Relaxed structures from a DFT study of Zr2Al (P63/mmc)

They can include metastable forms and reference structures, such as a clean host or a free molecule. Learned potentials proposed many of the starting structures, and made any amorphous part.

A crystal (Zr2Al), relaxed in rev-vdW-DF2:
{"group": "P6_3/mmc", "cell": {"a": 4.888, "c": 5.894}, "sites": [["Al", "2c", "1/3", "2/3", 0.25], ["Zr", "2a", 0, 0, 0], ["Zr", "2d", "1/3", "2/3", 0.75]]}

A crystal (Zr2Al), relaxed in rev-vdW-DF2:
{"group": "I4/mcm", "cell": {"a": 6.82, "c": 5.348}, "sites": [["Al", "4a", 0, 0, 0.25], ["Zr", "8h", 0.1511, 0.3489, 0]]}
